Relaxed surfaces of K2Si2S5 (C2/c)

Miller indices refer to the conventional cell with roughly a = 15.1 Å, b = 15.2 Å, c = 8.8 Å, beta = 104.0°. A slab's termination, or an adsorbate's site, needn't be the most stable one. Unless it was free, the lattice is the bulk crystal's, which may come from another functional.

A (100) slab (16 K, 40 S and 16 Si atoms), relaxed in r2SCAN+rVV10:
72
Lattice="8.6876 0 0 0 14.8111 0 0 0 28.5399" pbc="T T F"
S 4.586 6.503 7.722
S 0.242 8.309 7.722
S 7.024 4.137 8.213
S 2.68 10.674 8.213
K 1.552 5.572 8.396
K 5.896 9.24 8.396
S 0.643 1.713 8.888
S 4.987 13.098 8.888
Si 5.563 5.447 9.135
Si 1.219 9.364 9.135
K 3.616 1.088 9.169
K 7.959 13.723 9.169
Si 7.932 2.933 9.717
Si 3.588 11.878 9.717
S 4.1 4.188 10.15
S 8.444 10.623 10.15
S 6.515 6.702 10.622
S 2.171 8.109 10.622
S 6.485 1.691 10.761
S 2.141 13.12 10.761
S 0.207 4.163 11.216
S 4.551 10.649 11.216
Si 5.034 3.005 11.688
Si 0.691 11.806 11.688
Si 7.444 5.493 12.135
Si 3.1 9.318 12.135
S 3.563 1.858 12.51
S 7.907 12.953 12.51
K 0.5 1.103 12.759
K 4.844 13.708 12.759
K 2.637 5.442 12.867
K 6.981 9.369 12.867
S 5.968 4.257 13.147
S 1.624 10.554 13.147
S 8.378 6.627 13.542
S 4.035 8.184 13.542
S 6.902 0.779 14.998
S 2.558 14.032 14.998
S 0.625 3.148 15.393
S 4.969 11.663 15.393
K 3.956 1.964 15.673
K 8.3 12.847 15.673
K 6.092 6.302 15.781
K 1.748 8.509 15.781
S 3.029 5.548 16.03
S 7.373 9.263 16.03
Si 7.836 1.913 16.405
Si 3.492 12.898 16.405
Si 1.558 4.4 16.851
Si 5.902 10.411 16.851
S 6.385 3.243 17.324
S 2.041 11.568 17.324
S 0.108 5.714 17.779
S 4.451 9.097 17.779
S 0.078 0.703 17.918
S 4.422 14.108 17.918
S 2.492 3.217 18.39
S 6.836 11.594 18.39
Si 7.348 4.472 18.823
Si 3.004 10.339 18.823
Si 1.03 1.959 19.405
K 2.977 6.318 19.371
K 7.321 8.493 19.371
Si 5.374 12.853 19.405
S 5.949 5.692 19.652
S 1.606 9.119 19.652
K 5.04 1.834 20.144
K 0.696 12.977 20.144
S 8.256 3.268 20.327
S 3.912 11.543 20.327
S 2.007 0.903 20.818
S 6.351 13.908 20.818

A (11-1) slab (16 K, 40 S and 16 Si atoms), relaxed in r2SCAN+rVV10:
72
Lattice="10.4714 0 0 -1.7413 12.0703 0 0 0 31.2874" pbc="T T F"
S 1.513 9.334 8.158
K 3.372 11.732 8.255
K 9.332 7.505 9.211
K 1.658 3.991 9.803
S 3.555 1.631 9.938
S 6.954 1.558 9.945
S -0.15 1.432 9.995
Si 1.71 9.115 10.168
S 8.743 4.548 10.485
S 5.205 4.586 10.474
S 1.757 6.994 10.535
Si 8.738 2.411 10.797
Si 5.194 2.47 10.815
S -0.098 9.931 11.067
S 3.433 10.03 11.07
S 6.974 7.462 11.174
Si 6.956 5.44 11.383
K 6.806 10.882 11.53
K 1.821 0.944 12.526
Si 1.752 6.549 12.648
S 5.166 1.994 12.928
S 8.729 1.975 12.924
S 1.759 4.53 12.895
Si -0.115 9.445 13.162
Si 3.423 9.596 13.207
S 6.991 4.951 13.494
S -0.074 7.334 13.518
S 3.479 7.468 13.547
Si 6.946 2.817 13.789
S 8.724 10.298 14.028
S 1.602 10.387 14.061
S 5 10.518 14.095
K 6.72 7.902 14.557
K -0.476 4.336 15.144
K 3.929 4.333 15.127
S 1.758 1.993 15.488
S 6.976 2.501 15.8
K 9.209 0.159 16.143
K 4.805 0.161 16.161
K 0.272 8.663 16.73
S 1.992 6.047 17.193
S 5.39 6.178 17.227
S 8.74 6.266 17.26
Si 1.787 1.677 17.498
S 3.514 9.097 17.741
S 7.066 9.231 17.77
S 0.002 11.613 17.794
Si 3.569 6.969 18.081
Si 7.107 7.12 18.125
S 0.004 2.519 18.363
S 3.568 2.5 18.359
S 5.233 12.035 18.393
Si 5.241 10.016 18.639
K 6.912 3.55 18.761
K 0.186 5.683 19.758
Si 0.036 11.125 19.905
S 0.018 9.103 20.113
S 3.559 6.535 20.217
S 7.09 6.634 20.22
Si 3.539 2.025 20.473
Si -0.005 2.083 20.49
S 5.235 9.57 20.752
S 1.788 11.979 20.814
S 8.721 12.017 20.803
Si 5.282 7.45 21.119
S 1.779 2.936 21.343
S 5.179 2.863 21.349
S 8.884 3.063 21.292
K 7.075 0.504 21.485
K 8.132 9.06 22.077
K 3.62 4.832 23.032
S 5.479 7.231 23.13
